Relaxed point defects in BaLiTeF (P4/nmm)

Each is one defect in a periodic cell, named by the atoms that it adds and removes. Nearby atoms may have rearranged, and its site needn't be the most stable one. Unless it was free, the lattice is the bulk crystal's, which may come from another functional.

F in place of one Ba atom (Ba11F13Li12Te12, charge -3), loosely relaxed in r2SCAN:
48
Lattice="-4.5208 9.0417 0 -4.5208 0 -9.7091 -9.0417 -9.0417 0" pbc="T T T"
Li -12.344 -1.263 -9.655
Li -5.511 1.146 -9.655
Li -14.686 1.129 -9.59
Li -12.346 3.478 -9.632
Li -9.953 1.125 -9.545
Te -10.146 -5.552 -8.094
Te -14.65 -1.239 -8.116
Te -10.034 -1.211 -8.075
Te -5.588 -1.143 -8.144
Te -5.583 3.428 -8.133
Te -10.018 3.461 -8.075
Ba -12.569 1.118 -6.59
Ba -7.81 -3.436 -6.354
Ba -12.366 -3.445 -6.305
Ba -7.779 1.143 -6.342
Ba -7.822 5.757 -6.345
F -10.472 1.122 -5.274
F -7.765 -1.251 -4.981
F -12.367 -1.153 -4.954
F -12.357 3.387 -4.951
F -7.769 3.535 -4.997
F -10.061 -3.341 -4.887
F -10.098 5.62 -4.877
F -5.571 5.655 -4.877
F -14.373 1.132 -4.754
F -5.729 1.12 -4.754
F -12.372 -5.427 -4.692
F -7.851 7.707 -4.682
F -8.476 1.147 -3.926
Ba -10.031 -0.953 -3.603
Ba -10.028 3.226 -3.611
Ba -10.095 -5.669 -3.538
Ba -14.62 -1.093 -3.516
Ba -5.58 -1.078 -3.471
Ba -5.592 3.321 -3.485
Te -7.817 -3.411 -1.732
Te -12.354 -3.331 -1.705
Te -7.834 5.606 -1.684
Te -12.307 1.136 -1.639
Te -3.278 1.127 -1.595
Te -7.731 1.116 -1.109
Li -10.094 -3.405 -0.089
Li -5.561 -3.409 -0.078
Li -3.277 3.459 -0.053
Li -5.559 5.671 -0.06
Li -7.842 -5.646 -0.015
Li -3.287 -1.185 -0.047
Li -12.356 -1.121 -0.012

Te in place of one F atom (Ba12F11Li12Te13, charge -1), relaxed in r2SCAN:
48
Lattice="-4.5208 9.0417 0 -4.5208 0 -9.7091 -9.0417 -9.0417 0" pbc="T T T"
Li -10.142 -3.408 -9.707
Li -14.654 -3.327 -9.705
Li -16.923 -1.126 -9.686
Li -12.416 -1.12 -9.701
Li -14.677 1.141 -9.658
Li -10.148 1.116 -9.701
Te -5.701 3.446 -8.165
Te -10.147 -5.603 -8.111
Te -10.118 -1.185 -8.093
Te -5.719 -1.193 -8.135
Te -14.67 -1.15 -8.101
Te -10.149 3.429 -8.095
Ba -3.677 1.128 -6.613
Ba -12.162 1.127 -6.484
Ba -12.421 -3.393 -6.276
Ba -7.916 -3.403 -6.261
Ba -7.91 1.124 -6.344
Ba -7.912 5.658 -6.303
F -12.601 -5.524 -4.883
F -7.91 -1.106 -4.86
F -5.718 1.115 -4.906
F -7.914 3.364 -4.882
F -10.164 5.64 -4.853
F -5.69 5.585 -4.867
F -8.057 7.785 -4.901
Te -10.226 -7.874 -4.845
F -10.133 -3.331 -4.812
F -12.285 -1.26 -4.821
F -10.085 1.136 -4.846
F -12.268 3.504 -4.84
Ba -10.166 -1.086 -3.38
Ba -5.63 -1.13 -3.446
Ba -5.64 3.338 -3.443
Ba -10.162 3.383 -3.394
Ba -5.633 7.616 -3.218
Ba -10.135 -5.351 -3.13
Te -7.834 -3.319 -1.628
Te -7.891 1.133 -1.608
Te -3.436 1.111 -1.598
Te -7.95 5.601 -1.646
Te -12.44 -3.402 -1.541
Te -12.41 1.139 -1.534
Li -7.857 -5.612 -0.007
Li -3.427 -1.152 -0.048
Li -1.175 1.122 -0.049
Li -7.927 3.386 -0.007
Li -3.425 3.357 -0.015
Li -5.693 5.616 0.001

Te in place of one Li atom (Ba12F12Li11Te13, charge +1), relaxed in r2SCAN:
48
Lattice="-4.5208 9.0417 0 -4.5208 0 -9.7091 -9.0417 -9.0417 0" pbc="T T T"
Li -12.52 -5.504 -9.696
Li -5.663 1.143 -9.683
Li -10.184 5.627 -9.706
Te -15.339 1.143 -9.194
Te -10.166 -1.152 -8.069
Te -5.625 -1.125 -8.079
Te -10.174 3.376 -8.085
Te -5.631 3.422 -8.072
Te -10.101 -5.388 -7.98
Te -14.637 -1.382 -7.994
Ba -7.827 -3.351 -6.255
Ba -12.36 1.133 -6.275
Ba -7.906 1.123 -6.298
Ba -7.95 5.605 -6.272
Ba -12.402 -3.376 -6.182
Ba -3.441 1.125 -6.175
F -10.119 -3.376 -4.851
F -7.874 -1.127 -4.868
F -14.649 1.132 -4.901
F -10.154 1.13 -4.865
F -5.667 1.135 -4.871
F -12.401 3.383 -4.861
F -7.902 3.376 -4.872
F -5.665 5.643 -4.87
F -7.91 7.882 -4.867
F -12.419 -5.639 -4.84
F -12.416 -1.099 -4.836
F -10.15 5.635 -4.819
Ba -10.174 -5.624 -3.463
Ba -5.684 7.872 -3.456
Ba -10.107 -1.114 -3.436
Ba -5.623 -1.115 -3.412
Ba -10.112 3.373 -3.412
Ba -5.651 3.377 -3.408
Te -12.535 1.116 -1.837
Te -7.774 1.123 -1.764
Te -12.427 -3.385 -1.686
Te -7.891 -3.404 -1.68
Te -3.322 1.135 -1.656
Te -7.885 5.642 -1.656
Li -10.171 -3.477 -0.122
Li -5.618 -3.277 -0.105
Li -7.864 -1.093 -0.074
Li -7.856 3.343 -0.084
Li -12.548 -1.266 -0.02
Li -3.365 -1.128 -0.017
Li -5.616 1.118 -0.037
Li -3.391 3.388 -0.021

Te in place of one Li atom (Ba12F12Li11Te13, charge +3), loosely relaxed in r2SCAN:
48
Lattice="-4.5208 9.0417 0 -4.5208 0 -9.7091 -9.0417 -9.0417 0" pbc="T T T"
Li -12.569 -5.503 -9.706
Li -12.324 -1.286 -9.688
Li -7.903 -1.158 -9.704
Te -14.71 1.132 -9.699
Li -12.298 3.516 -9.695
Li -10.179 5.653 -9.685
Li -10.052 1.104 -9.55
Li -5.793 1.154 -9.572
Te -10.188 -5.541 -8.043
Te -14.714 -1.237 -8.047
Te -10.19 -1.186 -8.026
Te -5.651 -1.106 -8.04
Te -10.195 3.37 -8.033
Te -5.647 3.436 -8.047
Ba -7.856 -3.343 -6.265
Ba -7.92 1.126 -6.264
Ba -7.972 5.586 -6.286
Ba -12.463 -3.379 -6.242
Ba -12.383 1.135 -6.199
Ba -3.476 1.133 -6.185
F -10.175 -7.912 -4.859
F -12.438 -5.628 -4.874
F -10.178 -3.446 -4.914
F -5.685 5.692 -4.904
F -7.92 7.881 -4.888
F -7.942 -5.647 -4.839
F -5.649 -3.383 -4.847
F -12.478 -1.127 -4.836
F -7.892 -1.119 -4.813
F -10.171 1.119 -4.766
F -5.698 1.144 -4.762
F -7.91 3.369 -4.819
Ba -10.176 -1.217 -3.511
Ba -10.171 3.449 -3.487
Ba -10.229 -5.636 -3.435
Ba -5.615 -1.174 -3.427
Ba -5.637 3.468 -3.44
Ba -5.719 7.878 -3.424
Te -12.457 -3.369 -1.682
Te -7.922 -3.388 -1.677
Te -12.544 1.138 -1.683
Te -7.905 5.622 -1.652
Te -7.826 1.109 -1.649
Te -3.41 1.144 -1.63
Li -10.216 -3.47 -0.118
Li -5.632 -3.312 -0.107
Li -12.592 -1.26 -0.01
Li -3.424 3.422 -0.002

Te in place of one Li atom (Ba12F12Li11Te13, charge -1), loosely relaxed in r2SCAN:
48
Lattice="-4.5208 9.0417 0 -4.5208 0 -9.7091 -9.0417 -9.0417 0" pbc="T T T"
Li -12.318 -5.686 -9.697
Li -10.158 -3.308 -9.652
Li -14.727 -3.24 -9.624
Te -15.37 0.099 -9.567
Te -5.689 -1.14 -8.108
Te -10.162 -1.028 -8.086
Te -10.164 3.392 -8.083
Te -5.616 3.372 -8.109
Te -10.075 -5.481 -7.974
Te -14.443 -1.395 -7.414
Ba -12.367 -7.942 -6.427
Ba -7.88 -3.322 -6.288
Ba -7.881 1.14 -6.284
Ba -7.945 5.594 -6.281
Ba -12.237 -3.462 -6.177
Ba -12.369 1.194 -6.196
F -5.572 1.111 -4.959
F -10.187 -7.842 -4.892
F -12.395 -5.729 -4.882
F -3.451 -1.144 -4.891
F -7.913 3.393 -4.868
F -5.633 5.562 -4.864
F -7.861 -5.548 -4.838
F -5.645 -3.372 -4.83
F -10.054 -3.279 -4.751
F -12.292 -1.131 -4.766
F -7.88 -1.088 -4.839
F -10.108 1.186 -4.823
Ba -5.671 7.887 -3.6
Ba -10.183 -5.564 -3.458
Ba -5.606 3.351 -3.473
Ba -5.633 -1.093 -3.407
Ba -10.141 3.437 -3.372
Ba -10.108 -1.038 -3.28
Te -12.645 1.267 -2.006
Te -7.701 1.246 -1.807
Te -12.475 -3.445 -1.689
Te -3.336 1.128 -1.666
Te -7.904 5.679 -1.651
Te -7.907 -3.319 -1.542
Li -12.941 -1.186 -0.377
Li -3.398 -1.103 -0.034
Li -8.004 -0.919 -0.005
Li -5.611 1.176 -0.048
Li -1.131 1.178 -0.045
Li -7.962 3.337 -0.022
Li -3.371 3.378 -0.014
Li -5.699 5.59 -0.013

Te in place of one Li atom (Ba12F12Li11Te13, charge -3), relaxed in r2SCAN:
48
Lattice="-4.5208 9.0417 0 -4.5208 0 -9.7091 -9.0417 -9.0417 0" pbc="T T T"
Li -7.948 -1.126 -9.699
Li -12.804 3.101 -9.665
Li -14.641 -3.489 -9.613
Li -10.245 -3.292 -9.566
Li -12.776 -0.828 -9.65
Te -14.76 1.14 -9.612
Te -5.626 -1.162 -8.136
Te -10.22 -0.978 -8.07
Te -5.654 3.253 -8.111
Te -10.224 3.378 -8.132
Te -10.164 -5.151 -7.581
Te -14.715 -1.629 -7.633
Ba -12.364 -7.947 -6.532
Ba -7.901 1.13 -6.25
Ba -12.534 1.17 -6.332
Ba -7.991 5.498 -6.274
Ba -7.862 -3.275 -6.197
Ba -12.41 -3.336 -6.039
F -10.302 -7.919 -5.004
F -5.531 1.088 -5.021
F -12.471 -5.723 -4.874
F -7.839 -5.576 -4.855
F -10.197 1.168 -4.89
F -7.987 7.855 -4.939
F -12.399 -1.054 -4.791
F -7.876 -1.077 -4.827
F -7.946 3.342 -4.824
F -10.16 5.563 -4.761
F -5.743 5.514 -4.734
F -10.09 -3.142 -4.641
Ba -10.2 -5.565 -3.568
Ba -5.758 7.876 -3.558
Ba -5.579 -1.171 -3.439
Ba -5.583 3.322 -3.433
Ba -10.211 3.276 -3.252
Ba -10.174 -0.934 -3.232
Te -12.875 1.146 -2.132
Te -7.559 1.107 -2.066
Te -3.393 1.102 -1.654
Te -12.409 -3.362 -1.625
Te -7.91 -3.384 -1.554
Te -7.961 5.604 -1.571
Li -1.123 1.086 -0.116
Li -5.683 1.151 -0.088
Li -7.648 -5.907 -0.009
Li -12.123 -0.882 -0.013
Li -3.384 3.358 -0.025
Li -5.663 5.633 -0.027

Te in place of one Li atom (Ba12F12Li11Te13, charge +2, atomic moments summing to 0.6 μB), loosely relaxed in r2SCAN:
48
Lattice="-4.5208 9.0417 0 -4.5208 0 -9.7091 -9.0417 -9.0417 0" pbc="T T T"
Li -12.355 -1.277 -9.701
Li -7.912 -1.139 -9.705
Li -10.174 5.659 -9.692
Li -10.108 1.115 -9.634
Li -5.716 1.144 -9.648
Te -14.319 1.135 -9.388
Te -10.214 -1.158 -8.05
Te -5.666 -1.132 -8.054
Te -10.212 3.376 -8.052
Te -10.238 -5.418 -8.012
Te -14.779 -1.367 -8.008
Te -5.671 3.425 -8.047
Ba -7.926 1.13 -6.273
Ba -8.001 5.574 -6.258
Ba -12.472 -3.369 -6.198
Ba -7.881 -3.35 -6.24
Ba -12.406 1.143 -6.209
Ba -3.48 1.132 -6.224
F -10.205 -7.912 -4.909
F -12.448 -5.648 -4.875
F -10.184 -3.41 -4.874
F -5.705 5.68 -4.875
F -7.927 7.889 -4.893
F -7.936 -5.645 -4.844
F -5.671 -3.407 -4.824
F -12.474 -1.111 -4.832
F -7.91 -1.113 -4.821
F -10.179 1.12 -4.812
F -5.691 1.138 -4.805
F -7.934 3.361 -4.814
Ba -10.197 -1.174 -3.454
Ba -10.219 -5.656 -3.444
Ba -5.615 -1.166 -3.446
Ba -10.199 3.405 -3.437
Ba -5.636 3.44 -3.445
Ba -5.712 7.913 -3.422
Te -7.792 1.125 -1.784
Te -12.468 -3.381 -1.672
Te -7.931 -3.386 -1.675
Te -12.502 1.134 -1.658
Te -7.913 5.642 -1.652
Te -3.407 1.13 -1.634
Li -10.22 -3.503 -0.123
Li -5.653 -3.29 -0.117
Li -8.013 -5.589 -0.026
Li -12.552 -1.184 -0.044
Li -3.428 3.4 -0.007
Li -7.8 3.523 -0.003

Te in place of one Li atom (Ba12F12Li11Te13, charge -2, atomic moments summing to 0.6 μB), loosely relaxed in r2SCAN:
48
Lattice="-4.5208 9.0417 0 -4.5208 0 -9.7091 -9.0417 -9.0417 0" pbc="T T T"
Li -12.197 -5.888 -9.703
Li -12.592 -0.905 -9.706
Li -12.619 3.227 -9.708
Li -14.649 -3.397 -9.587
Li -10.194 -3.279 -9.642
Te -14.927 0.589 -9.489
Te -5.638 -1.147 -8.148
Te -10.187 -1 -8.104
Te -5.615 3.301 -8.106
Te -10.192 3.391 -8.114
Te -10.102 -5.262 -7.811
Te -14.608 -1.597 -7.469
Ba -12.378 -7.958 -6.472
Ba -7.878 -3.279 -6.262
Ba -7.894 1.141 -6.274
Ba -12.477 1.157 -6.29
Ba -7.986 5.537 -6.251
Ba -12.306 -3.41 -6.103
F -10.256 -7.879 -4.984
F -5.564 1.095 -4.982
F -12.432 -5.734 -4.89
F -7.863 -5.559 -4.891
F -3.475 -1.167 -4.892
F -10.17 1.171 -4.876
F -5.668 -3.411 -4.799
F -12.323 -1.1 -4.78
F -7.884 -1.069 -4.833
F -7.936 3.357 -4.843
F -5.681 5.522 -4.764
F -10.059 -3.197 -4.714
Ba -5.698 7.887 -3.587
Ba -10.197 -5.56 -3.537
Ba -5.579 3.336 -3.455
Ba -5.623 -1.124 -3.412
Ba -10.199 3.366 -3.358
Ba -10.144 -0.982 -3.234
Te -12.778 1.221 -2.116
Te -7.618 1.226 -1.967
Te -3.367 1.124 -1.667
Te -12.407 -3.371 -1.631
Te -7.933 5.643 -1.628
Te -7.906 -3.349 -1.547
Li -12.491 -0.987 -0.2
Li -1.118 1.14 -0.11
Li -5.635 1.18 -0.075
Li -3.397 -1.109 -0.032
Li -3.359 3.379 -0.017
Li -5.665 5.627 -0.038

Te in place of one Ba atom (Ba11F12Li12Te13, charge +2), relaxed in r2SCAN:
48
Lattice="-4.5208 9.0417 0 -4.5208 0 -9.7091 -9.0417 -9.0417 0" pbc="T T T"
Li -10.177 1.135 -9.677
Te -10.39 -5.896 -8
Te -10.176 -1.158 -8.015
Te -5.404 -0.863 -7.984
Te -5.479 3.212 -7.96
Te -10.178 3.427 -8.018
Te -14.879 -0.928 -7.949
Te -12.415 -7.903 -7.057
Ba -12.422 -3.384 -6.195
Ba -7.905 -3.388 -6.223
Ba -12.384 1.133 -6.182
Ba -7.945 1.144 -6.21
Ba -7.932 5.637 -6.192
F -7.895 -5.607 -4.852
F -10.143 -3.404 -4.868
F -7.912 -1.161 -4.864
F -5.657 5.648 -4.875
F -12.435 -5.487 -4.779
F -5.683 -3.372 -4.839
F -12.416 -1.159 -4.836
F -14.533 1.113 -4.794
F -10.151 1.149 -4.786
F -5.847 1.133 -4.755
F -7.926 3.416 -4.819
F -7.931 7.716 -4.737
Ba -10.228 -5.715 -3.491
Ba -5.606 3.352 -3.462
Ba -5.705 7.94 -3.472
Ba -10.159 -1.149 -3.419
Ba -5.613 -1.071 -3.438
Ba -10.159 3.428 -3.387
Te -12.424 1.127 -1.727
Te -12.4 -3.424 -1.569
Te -7.943 -3.347 -1.578
Te -7.915 1.136 -1.6
Te -3.392 1.123 -1.581
Te -7.916 5.635 -1.457
Li -7.934 -5.669 -0.176
Li -12.413 -1.121 -0.172
Li -10.187 1.1 -0.169
Li -1.104 1.164 -0.178
Li -10.171 -3.423 -0.04
Li -5.722 -3.309 -0.012
Li -7.839 -1.06 -0.033
Li -3.479 -1.082 -0.024
Li -7.821 3.325 -0.02
Li -3.456 3.331 -0.026
Li -5.584 5.567 -0.03

Te in place of one Ba atom (Ba11F12Li12Te13, charge -2), loosely relaxed in r2SCAN:
48
Lattice="-4.5208 9.0417 0 -4.5208 0 -9.7091 -9.0417 -9.0417 0" pbc="T T T"
Li -10.193 1.064 -9.705
Li -12.53 -5.718 -9.641
Li -7.918 -1.14 -9.638
Li -5.638 1.097 -9.583
Li -10.218 5.669 -9.62
Li -16.965 -1.121 -9.537
Li -14.815 1.046 -9.477
Te -9.908 -5.228 -8.668
Te -14.619 -1.338 -8.057
Te -10.203 3.338 -8.052
Te -5.824 3.424 -8.124
Te -5.722 -1.18 -7.971
Te -10.228 -1.104 -8.041
Te -11.254 -6.863 -6.921
Ba -12.505 -3.553 -6.29
Ba -7.944 -3.401 -6.261
Ba -12.555 1.042 -6.253
Ba -7.943 1.141 -6.299
Ba -7.937 5.657 -6.316
F -10.196 -3.426 -4.897
F -12.439 -1.265 -4.861
F -8.003 -1.143 -4.883
F -12.444 3.369 -4.877
F -5.73 5.575 -4.854
F -10.236 1.108 -4.832
F -5.912 1.165 -4.751
F -8.022 3.392 -4.83
F -10.224 5.579 -4.848
F -7.896 7.655 -4.708
F -12.553 -5.284 -4.396
F -14.278 0.981 -4.388
Ba -5.638 -1.084 -3.591
Ba -10.244 -5.742 -3.453
Ba -10.24 -1.175 -3.419
Ba -10.244 3.341 -3.356
Ba -5.732 3.339 -3.41
Ba -5.684 7.806 -3.393
Te -8.019 -3.399 -1.767
Te -12.518 -3.351 -1.55
Te -7.956 1.031 -1.626
Te -3.424 1.071 -1.596
Te -7.996 5.616 -1.568
Te -12.414 1.088 -1.529
Li -5.839 -2.987 -0.256
Li -7.651 3.26 -0.169
Li -10.232 -3.449 -0.023
Li -8.009 -1.182 -0.009
Li -3.46 3.385 -0.029

Te in place of one Ba atom (Ba11F12Li12Te13, charge -4), loosely relaxed in r2SCAN:
48
Lattice="-4.5208 9.0417 0 -4.5208 0 -9.7091 -9.0417 -9.0417 0" pbc="T T T"
Li -12.421 -5.667 -9.683
Li -12.449 -1.222 -9.683
Li -12.47 3.414 -9.677
Li -16.952 -1.033 -9.554
Li -5.588 1.125 -9.636
Li -14.812 1.13 -9.449
Te -5.75 3.529 -8.334
Te -5.766 -1.247 -8.183
Te -10.142 -1.177 -8.114
Te -10.156 3.365 -8.135
Te -10.13 -5.568 -8.042
Te -14.629 -1.183 -8.01
Ba -12.343 1.091 -6.464
Ba -7.929 5.677 -6.483
Ba -12.438 -3.523 -6.406
Ba -7.888 -3.426 -6.369
Ba -7.69 1.166 -6.439
Te -3.823 1.308 -5.656
F -12.305 -1.216 -4.964
F -7.935 -1.209 -4.988
F -7.957 3.499 -5.018
F -5.668 5.6 -5.018
F -10.054 -3.377 -4.898
F -10.114 1.116 -4.94
F -12.331 3.372 -4.94
F -10.224 5.587 -4.936
F -13.989 1.081 -4.61
F -7.905 7.162 -4.508
F -12.393 -4.723 -4.237
F -6.887 1.166 -4.113
Ba -10.221 -5.78 -3.608
Ba -5.58 -0.995 -3.636
Ba -5.688 7.921 -3.646
Ba -10.117 -1.123 -3.485
Ba -5.624 3.341 -3.528
Ba -10.103 3.356 -3.49
Te -7.879 -3.412 -1.709
Te -12.379 1.141 -1.574
Te -7.936 5.565 -1.635
Te -12.486 -3.182 -1.547
Te -3.37 1.112 -1.504
Te -8.054 1.093 -1.315
Li -10.187 -3.295 -0.097
Li -3.409 -1.216 -0.081
Li -3.42 3.497 -0.146
Li -5.71 5.638 -0.068
Li -5.632 -3.418 -0.047
Li -5.657 1.092 -0.005

Te in place of one Ba atom (Ba11F12Li12Te13, charge +1, atomic moments summing to 0.6 μB), relaxed in r2SCAN:
48
Lattice="-4.5208 9.0417 0 -4.5208 0 -9.7091 -9.0417 -9.0417 0" pbc="T T T"
Li -10.176 1.132 -9.662
Li -10.135 5.612 -9.708
Te -10.28 -5.747 -7.998
Te -10.177 -1.16 -8.026
Te -14.804 -1.06 -7.984
Te -5.548 -1.025 -8.007
Te -5.538 3.326 -8.002
Te -10.169 3.416 -8.024
Te -12.435 -7.907 -7.601
Ba -12.422 -3.392 -6.211
Ba -7.906 -3.397 -6.224
Ba -12.4 1.128 -6.207
Ba -7.933 1.14 -6.218
Ba -7.94 5.663 -6.227
F -7.925 -1.16 -4.853
F -5.664 5.646 -4.874
F -7.883 -5.625 -4.827
F -10.144 -3.39 -4.844
F -5.68 -3.389 -4.828
F -12.407 -1.152 -4.817
F -10.166 1.143 -4.779
F -7.932 3.424 -4.834
F -12.439 -5.454 -4.745
F -14.45 1.105 -4.704
F -5.876 1.143 -4.732
F -7.924 7.707 -4.731
Ba -10.232 -5.708 -3.487
Ba -5.609 -1.065 -3.454
Ba -5.611 3.349 -3.46
Ba -5.712 7.925 -3.468
Ba -10.153 -1.144 -3.409
Ba -10.151 3.419 -3.387
Te -12.419 -3.409 -1.58
Te -7.924 -3.364 -1.603
Te -12.416 1.128 -1.61
Te -7.913 1.129 -1.6
Te -3.405 1.129 -1.586
Te -7.909 5.639 -1.51
Li -7.908 -5.603 -0.101
Li -10.17 -3.395 -0.052
Li -12.442 -1.176 -0.089
Li -10.124 1.122 -0.062
Li -1.171 1.139 -0.089
Li -5.686 -3.347 -0.001
Li -7.866 -1.089 -0.01
Li -3.438 -1.097 -0.007
Li -7.862 3.348 0.001
Li -3.435 3.353 -0.008

Te in place of one Ba atom (Ba11F12Li12Te13, charge -1, atomic moments summing to 0.6 μB), loosely relaxed in r2SCAN:
48
Lattice="-4.5208 9.0417 0 -4.5208 0 -9.7091 -9.0417 -9.0417 0" pbc="T T T"
Li -10.243 -3.391 -9.707
Li -7.905 -1.107 -9.682
Li -16.907 -1.027 -9.67
Li -14.814 1.056 -9.657
Li -10.186 1.12 -9.67
Li -5.538 1.19 -9.662
Li -12.453 3.332 -9.683
Li -10.15 5.67 -9.675
Te -14.576 -1.252 -8.081
Te -5.786 3.517 -8.1
Te -10.157 -1.168 -8.046
Te -5.6 -1.069 -7.973
Te -10.232 3.403 -8.044
Te -10.269 -5.705 -7.948
Te -12.39 -7.847 -7.396
Ba -7.897 1.175 -6.283
Ba -7.921 5.693 -6.256
Ba -12.469 -3.433 -6.23
Ba -7.911 -3.382 -6.231
Ba -12.44 1.089 -6.24
F -12.401 -1.175 -4.856
F -7.939 -1.135 -4.856
F -10.146 1.125 -4.859
F -12.416 3.409 -4.876
F -10.148 -3.382 -4.844
F -5.69 -3.397 -4.831
F -7.943 3.431 -4.839
F -5.683 5.649 -4.831
F -14.461 1.111 -4.717
F -12.466 -5.41 -4.644
F -5.959 1.153 -4.646
F -7.929 7.646 -4.629
Ba -10.225 -5.711 -3.48
Ba -5.684 7.94 -3.459
Ba -10.18 -1.137 -3.409
Ba -5.629 -1.079 -3.44
Ba -10.17 3.387 -3.418
Ba -5.645 3.378 -3.424
Te -12.414 1.132 -1.777
Te -7.909 -3.414 -1.656
Te -12.471 -3.321 -1.603
Te -7.96 1.117 -1.541
Te -3.385 1.13 -1.542
Te -7.935 5.615 -1.499
Li -10.188 -3.384 -0.075
Li -7.991 -5.743 -0.002
Li -7.882 -1.168 -0.015
Li -3.458 3.436 -0.028

Te in place of one Ba atom (Ba11F12Li12Te13, charge -3, atomic moments summing to 0.6 μB), relaxed in r2SCAN:
48
Lattice="-4.5208 9.0417 0 -4.5208 0 -9.7091 -9.0417 -9.0417 0" pbc="T T T"
Li -10.246 5.695 -9.678
Li -5.632 1.103 -9.61
Li -16.945 -1.097 -9.499
Li -12.454 -5.849 -9.387
Li -14.959 1.095 -9.183
Te -9.95 -5.32 -8.333
Te -5.867 3.419 -8.166
Te -14.553 -1.406 -8.11
Te -10.204 -1.108 -8.124
Te -10.231 3.372 -8.127
Te -5.754 -1.166 -8.012
Te -11.683 -7.288 -6.544
Ba -12.435 -3.615 -6.353
Ba -12.596 1.091 -6.391
Ba -7.975 1.149 -6.354
Ba -7.955 5.658 -6.37
Ba -7.936 -3.375 -6.286
F -10.158 -3.4 -4.878
F -12.4 -1.292 -4.948
F -8.027 -1.115 -4.883
F -10.269 1.109 -4.883
F -12.426 3.4 -4.925
F -8.042 3.393 -4.88
F -10.221 5.588 -4.87
F -5.736 5.572 -4.936
F -6.022 1.155 -4.728
F -7.932 7.624 -4.737
F -12.511 -5.024 -4.255
F -13.869 1.032 -4.236
Ba -5.654 -1.083 -3.574
Ba -10.215 -5.747 -3.473
Ba -5.723 3.35 -3.465
Ba -5.668 7.84 -3.53
Ba -10.273 -1.147 -3.415
Ba -10.253 3.33 -3.389
Te -7.944 -3.403 -1.767
Te -7.914 5.669 -1.721
Te -7.976 1.087 -1.611
Te -3.407 1.091 -1.644
Te -12.525 -3.28 -1.528
Te -12.356 1.113 -1.429
Li -5.689 -3.209 -0.209
Li -7.822 3.391 -0.164
Li -10.189 -3.474 -0.083
Li -7.952 -1.198 -0.069
Li -3.479 3.424 -0.085
Li -3.399 -1.148 -0.013
Li -5.688 1.104 -0.047

Li in place of one F atom (Ba12F11Li13Te12, charge +2), loosely relaxed in r2SCAN:
48
Lattice="-4.5208 9.0417 0 -4.5208 0 -9.7091 -9.0417 -9.0417 0" pbc="T T T"
Li -12.503 -5.624 -9.697
Li -14.74 -3.386 -9.708
Li -17.023 -1.169 -9.683
Li -5.771 1.121 -9.675
Te -10.24 -5.653 -8.073
Te -10.172 -1.197 -8.12
Te -5.735 -1.151 -8.069
Te -14.759 -1.14 -8.071
Te -10.162 3.429 -8.135
Te -5.727 3.4 -8.083
Ba -12.394 1.132 -6.921
Ba -3.558 1.11 -6.426
Ba -12.475 -3.417 -6.324
Ba -7.96 -3.42 -6.293
Ba -8.015 1.129 -6.263
Ba -7.947 5.667 -6.276
F -12.408 -5.719 -4.907
F -10.235 -3.371 -4.853
F -5.725 -3.425 -4.865
F -7.981 -1.149 -4.86
F -3.368 -1.062 -4.88
F -5.724 1.12 -4.904
F -7.955 3.389 -4.852
F -5.638 5.657 -4.861
F -12.703 -0.427 -4.778
F -10.386 1.131 -4.764
F -12.616 2.844 -4.78
Li -12.125 1.177 -4.079
Ba -5.682 -1.127 -3.467
Ba -5.67 3.361 -3.458
Ba -10.146 -1.168 -3.361
Ba -10.133 3.451 -3.369
Ba -10.263 -5.553 -3.328
Ba -5.732 7.809 -3.331
Te -12.47 -3.363 -1.671
Te -7.934 -3.419 -1.671
Te -3.377 1.14 -1.734
Te -7.951 5.638 -1.66
Te -7.943 1.123 -1.599
Te -12.524 1.13 -1.523
Li -7.944 -1.192 -0.053
Li -3.419 -1.138 -0.052
Li -5.598 1.122 -0.086
Li -3.418 3.397 -0.057
Li -5.676 -3.414 -0.029
Li -10.234 1.121 -0.019
Li -7.932 3.431 -0.049
Li -5.692 5.66 -0.016

Li in place of one F atom (Ba12F11Li13Te12, charge +1, atomic moments summing to 0.3 μB), loosely relaxed in r2SCAN:
48
Lattice="-4.5208 9.0417 0 -4.5208 0 -9.7091 -9.0417 -9.0417 0" pbc="T T T"
Li -12.516 -5.622 -9.694
Li -17.039 -1.176 -9.704
Li -5.764 1.134 -9.665
Te -10.243 -5.613 -8.089
Te -14.76 -1.165 -8.105
Te -10.193 -1.168 -8.109
Te -5.732 -1.141 -8.058
Te -10.195 3.418 -8.116
Te -5.716 3.407 -8.058
Ba -12.473 1.128 -6.862
Ba -12.546 -7.915 -6.334
Ba -12.478 -3.36 -6.293
Ba -7.942 -3.413 -6.296
Ba -8.001 1.128 -6.269
Ba -7.962 5.65 -6.294
F -12.482 -5.636 -4.902
F -10.207 -3.389 -4.881
F -5.719 -3.418 -4.856
F -7.974 -1.147 -4.865
F -3.451 -1.127 -4.878
F -5.736 1.134 -4.862
F -7.964 3.386 -4.853
F -5.669 5.686 -4.881
F -12.44 -0.666 -4.767
F -12.445 2.92 -4.765
F -10.36 1.124 -4.744
Li -12.157 1.124 -4.113
Ba -10.253 -5.648 -3.439
Ba -10.147 -1.202 -3.357
Ba -5.699 -1.124 -3.446
Ba -10.139 3.442 -3.355
Ba -5.686 3.405 -3.45
Ba -5.73 7.904 -3.425
Te -12.479 -3.372 -1.703
Te -7.952 -3.433 -1.681
Te -3.417 1.139 -1.691
Te -7.94 5.665 -1.675
Te -7.96 1.125 -1.593
Te -12.513 1.129 -1.528
Li -7.952 -1.201 -0.055
Li -5.631 1.131 -0.052
Li -3.421 3.405 -0.051
Li -7.948 3.451 -0.051
Li -10.236 -3.419 -0.029
Li -5.683 -3.389 -0.045
Li -3.419 -1.126 -0.042
Li -10.249 1.128 -0.008
Li -5.688 5.673 -0.031
